Relaxed structures: Rb2AuBi

In Rb2AuBi, one Au atom in 8 was replaced by Mn or Pt. All runs used one cell of 32 atoms, in which the atoms and the lattice relaxed.

Rb2AuBi (Cmcm), relaxed in HSE06:
{"group": "Cmcm", "cell": {"a": 11.247, "b": 8.086, "c": 7.12}, "sites": [["Au", "4a", 0, 0, 0], ["Bi", "4c", 0, 0.2578, 0.75], ["Rb", "8g", 0.1675, 0.3225, 0.25]]}

Rb2AuBi (Cmcm), relaxed in r2SCAN+rVV10:
{"group": "Cmcm", "cell": {"a": 11.037, "b": 7.992, "c": 6.935}, "sites": [["Au", "4a", 0, 0, 0], ["Bi", "4c", 0, 0.265, 0.75], ["Rb", "8g", 0.167, 0.3192, 0.25]]}

Mn substituting for Au in Rb2AuBi (Cmcm), 1 in 8, spin-polarized, relaxed in HSE06:
{"group": "P2/m", "cell": {"a": 10.741, "b": 11.264, "c": 10.842, "beta": 99.36}, "sites": [["Au", "1e", 0.5, 0.5, 0], ["Au", "1f", 0, 0.5, 0.5], ["Au", "1g", 0.5, 0, 0.5], ["Au", "2m", 0.2132, 0, 0.2173], ["Au", "2n", 0.2467, 0.5, 0.7468], ["Bi", "2m", 0.2427, 0, 0.4753], ["Bi", "2m", 0.248, 0, 0.9683], ["Bi", "2n", 0.0079, 0.5, 0.248], ["Bi", "2n", 0.4979, 0.5, 0.2526], ["Mn", "1a", 0, 0, 0], ["Rb", "4o", 0.0504, 0.1749, 0.6959], ["Rb", "4o", 0.2092, 0.3312, 0.0332], ["Rb", "4o", 0.2897, 0.334, 0.4594], ["Rb", "4o", 0.4767, 0.1642, 0.7874]]}

Mn substituting for Au in Rb2AuBi (Cmcm), 1 in 8, spin-polarized, relaxed in PBEsol:
{"group": "P2/m", "cell": {"a": 10.504, "b": 11.093, "c": 10.639, "beta": 99.3}, "sites": [["Au", "1e", 0.5, 0.5, 0], ["Au", "1f", 0, 0.5, 0.5], ["Au", "1g", 0.5, 0, 0.5], ["Au", "2m", 0.1993, 0, 0.2094], ["Au", "2n", 0.2429, 0.5, 0.7437], ["Bi", "2m", 0.2388, 0, 0.4717], ["Bi", "2m", 0.247, 0, 0.9601], ["Bi", "2n", 0.015, 0.5, 0.2455], ["Bi", "2n", 0.4975, 0.5, 0.2555], ["Mn", "1a", 0, 0, 0], ["Rb", "4o", 0.051, 0.1768, 0.6954], ["Rb", "4o", 0.2112, 0.3307, 0.0292], ["Rb", "4o", 0.2888, 0.334, 0.4619], ["Rb", "4o", 0.4832, 0.1624, 0.7853]]}

Mn substituting for Au in Rb2AuBi (Cmcm), 1 in 8, spin-polarized, relaxed in r2SCAN:
{"group": "P2/m", "cell": {"a": 10.631, "b": 11.204, "c": 10.796, "beta": 98.44}, "sites": [["Au", "1e", 0.5, 0.5, 0], ["Au", "1f", 0, 0.5, 0.5], ["Au", "1g", 0.5, 0, 0.5], ["Au", "2m", 0.1982, 0, 0.2069], ["Au", "2n", 0.2448, 0.5, 0.7462], ["Bi", "2m", 0.2404, 0, 0.467], ["Bi", "2m", 0.2471, 0, 0.9583], ["Bi", "2n", 0.0124, 0.5, 0.2469], ["Bi", "2n", 0.4972, 0.5, 0.2536], ["Mn", "1a", 0, 0, 0], ["Rb", "4o", 0.0515, 0.1757, 0.694], ["Rb", "4o", 0.2128, 0.3318, 0.0283], ["Rb", "4o", 0.2876, 0.3357, 0.464], ["Rb", "4o", 0.4874, 0.1611, 0.7841]]}

Mn substituting for Au in Rb2AuBi (Cmcm), 1 in 8, spin-polarized, relaxed in r2SCAN+rVV10:
{"group": "P2/m", "cell": {"a": 10.536, "b": 11.049, "c": 10.662, "beta": 99.63}, "sites": [["Au", "1e", 0.5, 0.5, 0], ["Au", "1f", 0, 0.5, 0.5], ["Au", "1g", 0.5, 0, 0.5], ["Au", "2m", 0.1996, 0, 0.2117], ["Au", "2n", 0.2424, 0.5, 0.7441], ["Bi", "2m", 0.239, 0, 0.4747], ["Bi", "2m", 0.2492, 0, 0.9616], ["Bi", "2n", 0.0156, 0.5, 0.2448], ["Bi", "2n", 0.4979, 0.5, 0.256], ["Mn", "1a", 0, 0, 0], ["Rb", "4o", 0.0523, 0.1774, 0.6934], ["Rb", "4o", 0.2127, 0.3316, 0.0301], ["Rb", "4o", 0.2897, 0.3342, 0.4615], ["Rb", "4o", 0.4832, 0.1614, 0.7848]]}

Pt substituting for Au in Rb2AuBi (Cmcm), 1 in 8, spin-polarized, relaxed in HSE06:
{"group": "P2/m", "cell": {"a": 10.768, "b": 11.251, "c": 10.773, "beta": 95.45}, "sites": [["Au", "1e", 0.5, 0.5, 0], ["Au", "1f", 0, 0.5, 0.5], ["Au", "1g", 0.5, 0, 0.5], ["Au", "2m", 0.2705, 0, 0.2598], ["Au", "2n", 0.2447, 0.5, 0.739], ["Bi", "2m", 0.0153, 0, 0.2467], ["Bi", "2m", 0.4768, 0, 0.7513], ["Bi", "2n", 0.2453, 0.5, 0.9934], ["Bi", "2n", 0.2525, 0.5, 0.4855], ["Pt", "1a", 0, 0, 0], ["Rb", "4o", 0.0371, 0.3333, 0.2107], ["Rb", "4o", 0.2124, 0.1681, 0.5377], ["Rb", "4o", 0.2749, 0.1629, 0.973], ["Rb", "4o", 0.4708, 0.331, 0.2819]]}

Pt substituting for Au in Rb2AuBi (Cmcm), 1 in 8, spin-polarized, relaxed in PBEsol:
{"group": "P2/m", "cell": {"a": 10.541, "b": 11.081, "c": 10.56, "beta": 96.28}, "sites": [["Au", "1e", 0.5, 0.5, 0], ["Au", "1f", 0, 0.5, 0.5], ["Au", "1g", 0.5, 0, 0.5], ["Au", "2m", 0.2713, 0, 0.2814], ["Au", "2n", 0.2662, 0.5, 0.7599], ["Bi", "2m", 0.2462, 0, 0.5353], ["Bi", "2m", 0.2524, 0, 0.0222], ["Bi", "2n", 0.0074, 0.5, 0.7582], ["Bi", "2n", 0.4774, 0.5, 0.2552], ["Pt", "1a", 0, 0, 0], ["Rb", "4o", 0.0201, 0.1615, 0.7285], ["Rb", "4o", 0.2117, 0.3332, 0.0365], ["Rb", "4o", 0.2801, 0.3305, 0.4752], ["Rb", "4o", 0.4608, 0.17, 0.7905]]}

Pt substituting for Au in Rb2AuBi (Cmcm), 1 in 8, spin-polarized, relaxed in r2SCAN:
{"group": "P2/m", "cell": {"a": 10.702, "b": 11.19, "c": 10.702, "beta": 95.17}, "sites": [["Au", "1e", 0.5, 0.5, 0], ["Au", "1f", 0, 0.5, 0.5], ["Au", "1g", 0.5, 0, 0.5], ["Au", "2m", 0.2611, 0, 0.2703], ["Au", "2n", 0.2609, 0.5, 0.7552], ["Bi", "2m", 0.2467, 0, 0.5244], ["Bi", "2m", 0.2491, 0, 0.0135], ["Bi", "2n", 0.0046, 0.5, 0.7563], ["Bi", "2n", 0.4839, 0.5, 0.2543], ["Pt", "1a", 0, 0, 0], ["Rb", "4o", 0.0231, 0.1616, 0.7276], ["Rb", "4o", 0.2139, 0.3341, 0.0339], ["Rb", "4o", 0.2785, 0.3325, 0.4736], ["Rb", "4o", 0.4643, 0.1672, 0.7851]]}

Pt substituting for Au in Rb2AuBi (Cmcm), 1 in 8, spin-polarized, relaxed in r2SCAN+rVV10:
{"group": "P2/m", "cell": {"a": 10.564, "b": 11.025, "c": 10.576, "beta": 96.88}, "sites": [["Au", "1e", 0.5, 0.5, 0], ["Au", "1f", 0, 0.5, 0.5], ["Au", "1g", 0.5, 0, 0.5], ["Au", "2m", 0.2658, 0, 0.272], ["Au", "2n", 0.2608, 0.5, 0.7569], ["Bi", "2m", 0.2446, 0, 0.5272], ["Bi", "2m", 0.2521, 0, 0.0124], ["Bi", "2n", 0.002, 0.5, 0.7583], ["Bi", "2n", 0.4819, 0.5, 0.2562], ["Pt", "1a", 0, 0, 0], ["Rb", "4o", 0.0232, 0.162, 0.7251], ["Rb", "4o", 0.2117, 0.3328, 0.0361], ["Rb", "4o", 0.2811, 0.3318, 0.472], ["Rb", "4o", 0.4606, 0.1688, 0.7887]]}
